Relaxed point defects in Ag2HgGeTe2Se2 (C2)

Each is one defect in a periodic cell, named by the atoms that it adds and removes. Nearby atoms may have rearranged, and its site needn't be the most stable one. Unless it was free, the lattice is the bulk crystal's, which may come from another functional.

As in place of one Se atom (Ag12AsGe6Hg6Se11Te12, charge -1), relaxed in r2SCAN+rVV10:
48
Lattice="-4.1194 9.1623 -5.5226 4.1194 9.1623 5.5226 5.2597 0 -10.9606" pbc="T T T"
Se 1.716 7.661 -14.533
Ag 2.789 6.373 -12.557
Ag 2.668 12.432 -12.531
Te 0.742 10.467 -11.889
Hg 5.243 14.878 -10.966
Hg 5.42 2.871 -10.565
Te 2.994 7.399 -10.018
Te 2.983 13.519 -10.038
Ag 1.098 9.409 -9.386
Se -0.924 7.684 -9.093
Se 5.821 10.722 -9.039
As 6.06 4.714 -8.916
Ge 4.022 5.726 -8.225
Ge 3.942 11.92 -8.198
Ge 3.929 18.019 -8.224
Se 2.022 4.653 -7.415
Se 2.018 10.766 -7.4
Ag 0.058 6.418 -7.079
Ag 0.027 12.517 -7.053
Ag 6.821 9.422 -7.046
Te 4.853 7.465 -6.4
Te -1.894 10.519 -6.44
Te 4.925 13.555 -6.395
Hg 2.567 2.687 -5.537
Hg 2.575 8.763 -5.501
Hg 2.633 14.845 -5.479
Te 0.301 7.446 -4.569
Te 7.17 10.481 -4.554
Te 0.327 13.594 -4.556
Ag 5.185 6.377 -3.922
Ag -1.613 9.473 -3.94
Ag 5.256 12.456 -3.897
Se 3.204 4.618 -3.58
Se 3.194 10.771 -3.597
Ge 1.302 5.806 -2.773
Ge 1.29 11.928 -2.758
Ge 1.311 18.044 -2.737
Se -0.542 4.594 -1.934
Se 6.152 7.663 -1.9
Se -0.576 10.706 -1.921
Ag 4.279 9.539 -1.607
Te 2.312 7.512 -1.045
Te 2.267 13.55 -0.935
Hg 0.001 8.691 -0.01
Te 4.436 10.487 0.952
Ag 2.491 6.543 1.472
Ag 2.512 12.519 1.586
Se 3.537 7.667 3.555

As in place of one Se atom (Ag12AsGe6Hg6Se11Te12, charge +1), loosely relaxed in r2SCAN+rVV10:
48
Lattice="-4.1194 9.1623 -5.5226 4.1194 9.1623 5.5226 5.2597 0 -10.9606" pbc="T T T"
Se 1.727 7.684 -14.52
Ag 2.77 12.79 -12.862
Ag 2.563 6.319 -12.493
Te 0.835 10.763 -12.117
Hg 5.101 8.863 -10.998
Te 2.802 7.607 -10.108
Te 3.003 13.533 -10.122
Ag 0.945 9.775 -9.597
As 5.95 4.833 -9.487
Se -0.78 7.787 -9.054
Se 5.811 10.7 -9.049
Ge 3.96 5.958 -8.459
Ge 3.922 11.915 -8.255
Ge 3.975 18.12 -8.281
Se 2.102 4.706 -7.563
Se 2.025 10.736 -7.447
Ag 0.05 12.506 -7.084
Ag 0.239 6.53 -7.003
Ag 6.737 9.402 -7.033
Te 4.886 7.386 -6.451
Te -1.781 10.505 -6.377
Te 4.948 13.376 -6.325
Hg 2.56 8.676 -5.631
Hg 2.642 2.802 -5.528
Hg 2.829 14.988 -5.458
Te 7.127 10.551 -4.594
Te 0.574 13.511 -4.594
Te 0.317 7.505 -4.426
Ag 5.247 6.377 -3.882
Ag -1.638 9.511 -3.835
Ag 5.053 12.284 -3.738
Se 3.181 4.705 -3.503
Se 3.177 10.466 -3.424
Ge 1.185 5.727 -2.697
Ge 1.413 11.879 -2.711
Ge 1.416 18.088 -2.721
Se -0.771 4.55 -2.077
Se 6.233 7.712 -1.888
Se -0.57 10.837 -1.894
Ag 4.293 9.394 -1.39
Te 2.382 13.617 -1.002
Te 1.804 6.787 -0.231
Hg 0.009 2.704 -0.132
Hg 0.096 14.823 0.066
Te 4.542 10.562 0.999
Ag 2.43 12.44 1.411
Ag 2.897 5.861 2.43
Se 3.656 7.845 3.781

As in place of one Se atom (Ag12AsGe6Hg6Se11Te12, atomic moments summing to 0.7 μB), relaxed in r2SCAN+rVV10:
48
Lattice="-4.1194 9.1623 -5.5226 4.1194 9.1623 5.5226 5.2597 0 -10.9606" pbc="T T T"
Se 1.715 7.705 -14.499
Ag 2.692 6.334 -12.544
Ag 2.747 12.484 -12.478
Te 0.739 10.583 -11.936
Hg 5.259 8.814 -10.952
Hg 5.333 2.841 -10.743
Te 3.006 7.443 -10.06
Te 3.009 13.62 -10.006
Ag 1.117 9.457 -9.469
Se -0.891 7.741 -9.108
Se 5.854 10.79 -9.057
As 5.943 4.577 -8.931
Ge 3.981 5.786 -8.247
Ge 3.956 11.955 -8.215
Ge 3.921 18.081 -8.247
Se 1.998 4.689 -7.462
Se 2.046 10.76 -7.448
Ag 0.108 6.508 -7.078
Ag 6.778 9.383 -7.113
Ag 0.012 12.451 -7.125
Te 4.861 7.454 -6.398
Te -1.889 10.512 -6.432
Te 4.921 13.52 -6.344
Hg 2.558 2.786 -5.537
Hg 2.578 8.796 -5.528
Hg 2.664 14.947 -5.514
Te 7.129 10.465 -4.617
Te 0.413 13.531 -4.632
Te 0.315 7.491 -4.536
Ag 5.185 6.447 -3.874
Ag -1.617 9.489 -3.917
Ag 5.227 12.371 -3.855
Se 3.21 4.68 -3.564
Se 3.202 10.694 -3.521
Ge 1.29 5.831 -2.756
Ge 1.327 18.079 -2.762
Ge 1.339 11.955 -2.75
Se -0.576 4.619 -1.954
Se 6.148 7.748 -1.868
Se -0.553 10.753 -1.932
Ag 4.07 9.4 -1.476
Te 2.294 13.631 -0.969
Te 2.253 7.353 -0.812
Hg 0.027 14.946 0.011
Te 4.461 10.559 0.962
Ag 2.524 12.587 1.531
Ag 2.58 6.239 1.682
Se 3.558 7.704 3.558

One Ag vacancy (Ag15Ge8Hg8Se16Te16), relaxed in r2SCAN+rVV10:
63
Lattice="0 12.2164 0 5.2597 -6.1082 -10.9606 -10.8686 18.3246 -5.5649" pbc="T T T"
Hg -5.535 21.262 -16.34
Ag -3.02 18.474 -14.98
Se -4.903 10.956 -14.562
Se -5.007 16.822 -14.471
Ge -6.896 18.106 -13.788
Ge -6.905 24.199 -13.808
Se -2.078 13.692 -13.359
Se -2.075 7.704 -13.032
Ag -4.089 9.392 -12.686
Ag -3.953 15.31 -12.596
Te -6.043 13.567 -11.895
Te -5.983 19.704 -11.911
Te 0.729 4.377 -11.835
Te 0.683 10.483 -11.809
Hg -1.588 12.081 -11.262
Hg -1.493 5.885 -11.052
Hg -8.199 21.151 -10.993
Hg -8.244 27.249 -10.989
Te 3.111 1.324 -10.162
Te -3.703 10.529 -10.189
Te -3.711 16.613 -10.194
Te 3.039 7.451 -10.127
Ag -5.635 18.51 -9.456
Ag 1.124 3.118 -9.403
Ag -5.661 12.373 -9.443
Ag 1.119 9.314 -9.344
Se -0.978 13.787 -9.056
Se -0.926 7.692 -9.005
Se -7.656 16.868 -9.024
Se -7.656 22.944 -8.957
Ge -2.811 8.96 -8.278
Ge -2.815 15.071 -8.274
Ge -9.537 18.139 -8.275
Ge -9.553 24.218 -8.259
Se 2.073 -1.429 -7.451
Se 2.088 4.6 -7.5
Se -4.732 13.86 -7.531
Se -4.71 19.951 -7.518
Ag 0.055 6.215 -7.114
Ag 0.052 12.449 -7.095
Ag -6.651 15.592 -6.972
Ag -6.932 21.364 -7.029
Te -1.957 4.428 -6.357
Te -1.871 10.526 -6.388
Te -8.638 25.853 -6.42
Te -8.614 19.386 -6.184
Hg -4.103 12.006 -5.572
Hg -4.259 18.031 -5.53
Hg -10.75 21.047 -5.512
Te -6.3 22.738 -4.705
Te 0.418 1.385 -4.613
Te 0.402 7.403 -4.641
Te -6.526 16.769 -4.52
Ag -1.54 3.263 -3.892
Ag -1.518 9.315 -3.946
Se -3.546 7.695 -3.537
Se -3.563 13.829 -3.532
Ge -5.456 15.088 -2.818
Ge -5.44 21.154 -2.791
Se -0.548 10.739 -2.025
Se -0.529 4.605 -1.924
Ag -2.632 6.191 -1.636
Ag -2.581 12.359 -1.627

Pd in place of one Ag atom (Ag11Ge6Hg6PdSe12Te12, charge +1), loosely relaxed in r2SCAN+rVV10:
48
Lattice="-4.1194 9.1623 -5.5226 4.1194 9.1623 5.5226 5.2597 0 -10.9606" pbc="T T T"
Se 1.681 7.596 -14.725
Ag 2.756 12.28 -12.677
Ag 2.684 6.566 -12.598
Te 0.803 10.395 -11.944
Te 2.977 13.465 -10.18
Te 3.027 7.51 -10.05
Ag 1.047 9.446 -9.348
Se 5.873 4.677 -8.976
Se -0.911 7.707 -8.952
Se 5.849 10.763 -9.034
Ge 3.939 18.07 -8.347
Ge 3.94 5.844 -8.221
Ge 3.964 11.983 -8.247
Se 2.016 4.68 -7.42
Se 2.051 10.814 -7.409
Ag 6.668 9.403 -7.005
Ag -0.078 12.379 -6.963
Ag 0.072 6.454 -6.903
Te 4.929 13.672 -6.447
Te 4.835 7.413 -6.321
Te -1.855 10.384 -6.047
Hg 2.627 2.635 -5.607
Hg 2.552 8.818 -5.519
Hg 2.67 15.058 -5.516
Te 7.128 10.592 -4.588
Te 0.423 13.635 -4.594
Te 0.302 7.547 -4.422
Ag 5.214 12.579 -3.952
Ag 5.156 6.195 -3.871
Pd -1.789 9.217 -3.631
Se 3.32 10.755 -3.609
Se 3.181 4.483 -3.507
Ge 1.348 5.812 -2.751
Ge 1.444 11.978 -2.847
Ge 1.323 18.078 -2.61
Se -0.466 10.693 -2.171
Se 6.164 7.696 -2.02
Se -0.606 4.716 -1.917
Ag 4.233 9.475 -1.552
Te 2.347 7.442 -0.929
Te 2.331 13.5 -0.901
Hg -0.062 14.751 -0.276
Hg 0.013 2.833 -0.017
Hg 0.081 8.789 -0.023
Te 4.509 10.495 1.011
Ag 2.591 6.416 1.589
Ag 2.604 12.478 1.65
Se 3.495 7.726 3.613

Pd in place of one Ag atom (Ag11Ge6Hg6PdSe12Te12, charge +3), relaxed in r2SCAN+rVV10:
48
Lattice="-4.1194 9.1623 -5.5226 4.1194 9.1623 5.5226 5.2597 0 -10.9606" pbc="T T T"
Se 1.663 7.696 -14.714
Ag 2.667 6.476 -12.72
Ag 2.841 12.143 -12.734
Te 0.788 10.448 -11.871
Hg 5.251 2.894 -10.945
Hg 5.301 8.803 -10.814
Te 2.983 13.443 -10.284
Te 2.987 7.425 -10.103
Ag 1.142 9.384 -9.337
Se 5.848 10.816 -9.028
Se 5.867 4.644 -8.907
Se -0.903 7.755 -8.937
Ge 3.951 12.033 -8.274
Ge 3.911 18.17 -8.288
Ge 3.938 5.872 -8.211
Se 2.076 4.605 -7.405
Se 2.021 10.894 -7.441
Ag 0.075 6.209 -7.117
Ag 6.634 9.375 -7.037
Ag -0.143 12.419 -6.979
Te 4.908 13.697 -6.434
Te 4.801 7.427 -6.287
Te -1.872 10.413 -6.06
Hg 2.601 8.998 -5.563
Hg 2.657 2.672 -5.462
Hg 2.677 15.093 -5.458
Te 0.351 7.516 -4.681
Te 7.12 10.618 -4.635
Te 0.44 13.631 -4.602
Ag 5.23 6.157 -3.878
Ag 5.212 12.567 -3.94
Pd -1.591 9.076 -3.782
Se 3.325 10.767 -3.557
Se 3.148 4.614 -3.48
Ge 1.41 11.967 -2.838
Ge 1.317 5.942 -2.697
Ge 1.315 18.105 -2.622
Se -0.43 10.556 -2.179
Se -0.598 4.728 -1.967
Se 6.191 7.685 -2.034
Ag 4.211 9.367 -1.577
Te 2.225 13.503 -0.881
Te 2.292 7.483 -0.82
Hg -0.093 14.894 -0.239
Te 4.523 10.467 0.967
Ag 2.676 12.443 1.604
Ag 2.575 6.315 1.66
Se 3.478 7.776 3.584

Pd in place of one Ag atom (Ag11Ge6Hg6PdSe12Te12, charge -1), loosely relaxed in r2SCAN+rVV10:
48
Lattice="-4.1194 9.1623 -5.5226 4.1194 9.1623 5.5226 5.2597 0 -10.9606" pbc="T T T"
Se 1.805 7.836 -14.534
Ag 2.774 6.344 -12.637
Ag 2.719 12.478 -12.539
Te 0.728 10.523 -11.907
Te 2.979 7.427 -10.092
Te 3.039 13.585 -10.065
Ag 1.044 9.405 -9.427
Se -0.918 7.629 -9.07
Se 5.814 4.651 -8.984
Se 5.857 10.744 -9.042
Ge 3.905 5.843 -8.209
Ge 3.957 11.931 -8.239
Ge 3.915 18.021 -8.199
Se 1.971 4.702 -7.397
Se 2.049 10.754 -7.449
Ag 0.177 12.613 -7.128
Ag 6.829 9.465 -7.007
Ag 0.098 6.573 -6.905
Te -1.701 10.481 -6.508
Te 4.821 7.511 -6.398
Te 4.888 13.581 -6.415
Hg 2.569 2.683 -5.481
Hg 2.49 8.731 -5.471
Hg 2.579 14.841 -5.458
Te 0.289 13.526 -4.552
Te 7.106 10.525 -4.494
Te 0.152 7.679 -4.429
Pd -1.716 9.68 -4.078
Ag 5.186 6.387 -3.929
Ag 5.155 12.539 -3.893
Se 3.185 4.646 -3.596
Se 3.185 10.76 -3.579
Ge 1.235 5.827 -2.808
Ge 1.273 11.906 -2.714
Ge 1.329 18.035 -2.746
Se -0.659 10.669 -2.031
Se -0.537 4.533 -1.857
Se 6.129 7.661 -1.885
Ag 4.127 9.423 -1.586
Te 2.259 7.399 -0.924
Te 2.302 13.58 -0.926
Hg -0.01 8.803 -0.056
Hg 0.105 14.964 0.119
Hg 0.175 2.488 0.175
Te 4.434 10.464 0.938
Ag 2.534 6.427 1.618
Ag 2.563 12.545 1.595
Se 3.551 7.702 3.625

Pd in place of one Ag atom (Ag11Ge6Hg6PdSe12Te12, atomic moments summing to 0.8 μB), relaxed in r2SCAN+rVV10:
48
Lattice="-4.1194 9.1623 -5.5226 4.1194 9.1623 5.5226 5.2597 0 -10.9606" pbc="T T T"
Se 1.812 7.859 -14.558
Ag 2.753 12.317 -12.685
Ag 2.715 6.402 -12.638
Te 0.718 10.517 -11.884
Hg 5.296 2.653 -10.902
Hg 5.258 8.769 -10.803
Hg 5.287 15.006 -10.792
Te 3.007 13.47 -10.169
Te 2.946 7.397 -10.06
Ag 1.101 9.431 -9.403
Se -0.936 7.716 -9.081
Se 5.83 4.662 -8.994
Se 5.839 10.775 -8.984
Ge 3.912 5.831 -8.188
Ge 3.92 11.959 -8.212
Ge 3.925 18.041 -8.201
Se 2.011 4.636 -7.392
Se 2.001 10.804 -7.417
Ag 0.039 6.364 -7.119
Ag -0.002 12.565 -7.117
Ag 6.82 9.45 -6.999
Te 4.844 7.504 -6.388
Te -1.811 10.475 -6.399
Te 4.852 13.632 -6.422
Hg 2.589 8.868 -5.461
Hg 2.577 2.695 -5.41
Hg 2.549 14.889 -5.437
Te 0.257 7.548 -4.633
Te 0.284 13.531 -4.553
Te 7.093 10.529 -4.498
Ag 5.298 6.309 -3.964
Pd -1.393 9.484 -4.014
Ag 5.188 12.557 -3.93
Se 3.152 4.726 -3.579
Se 3.221 10.788 -3.542
Ge 1.248 5.909 -2.733
Ge 1.284 11.917 -2.725
Ge 1.287 18.053 -2.72
Se -0.559 10.576 -1.977
Se -0.579 4.629 -1.919
Se 6.142 7.649 -1.922
Ag 4.207 9.43 -1.583
Te 2.255 7.495 -0.901
Te 2.22 13.581 -0.905
Te 4.428 10.476 0.957
Ag 2.54 6.432 1.602
Ag 2.574 12.522 1.58
Se 3.524 7.693 3.618

Pd in place of one Ag atom (Ag11Ge6Hg6PdSe12Te12, charge +2, atomic moments summing to 0.7 μB), relaxed in r2SCAN+rVV10:
48
Lattice="-4.1194 9.1623 -5.5226 4.1194 9.1623 5.5226 5.2597 0 -10.9606" pbc="T T T"
Se 1.687 7.65 -14.721
Ag 2.676 6.514 -12.656
Ag 2.797 12.189 -12.712
Te 0.793 10.407 -11.906
Hg 5.266 2.847 -10.949
Te 2.962 13.433 -10.238
Te 3.004 7.461 -10.078
Ag 1.103 9.409 -9.338
Se -0.91 7.731 -8.954
Se 5.848 10.79 -9.024
Se 5.874 4.658 -8.941
Ge 3.954 12.007 -8.254
Ge 3.931 18.113 -8.324
Ge 3.935 5.845 -8.222
Se 2.037 4.646 -7.415
Se 2.031 10.854 -7.424
Ag 0.055 6.324 -7.02
Ag 6.655 9.402 -7.013
Ag -0.099 12.428 -6.995
Te 4.914 13.684 -6.442
Te 4.818 7.429 -6.321
Te -1.851 10.414 -6.087
Hg 2.648 2.671 -5.534
Hg 2.579 8.907 -5.522
Hg 2.674 15.083 -5.488
Te 0.317 7.51 -4.565
Te 7.121 10.608 -4.601
Te 0.424 13.635 -4.601
Ag 5.209 12.588 -3.954
Ag 5.215 6.19 -3.898
Pd -1.65 9.158 -3.738
Se 3.326 10.771 -3.588
Se 3.158 4.585 -3.507
Ge 1.431 11.98 -2.848
Ge 1.321 5.88 -2.695
Ge 1.309 18.091 -2.635
Se -0.437 10.625 -2.177
Se 6.182 7.686 -2.033
Se -0.609 4.712 -1.938
Ag 4.227 9.416 -1.584
Te 2.325 7.469 -0.871
Te 2.271 13.5 -0.886
Hg -0.086 14.827 -0.238
Hg 0.065 8.797 0.079
Te 4.518 10.485 0.967
Ag 2.584 6.366 1.623
Ag 2.651 12.453 1.625
Se 3.481 7.753 3.598
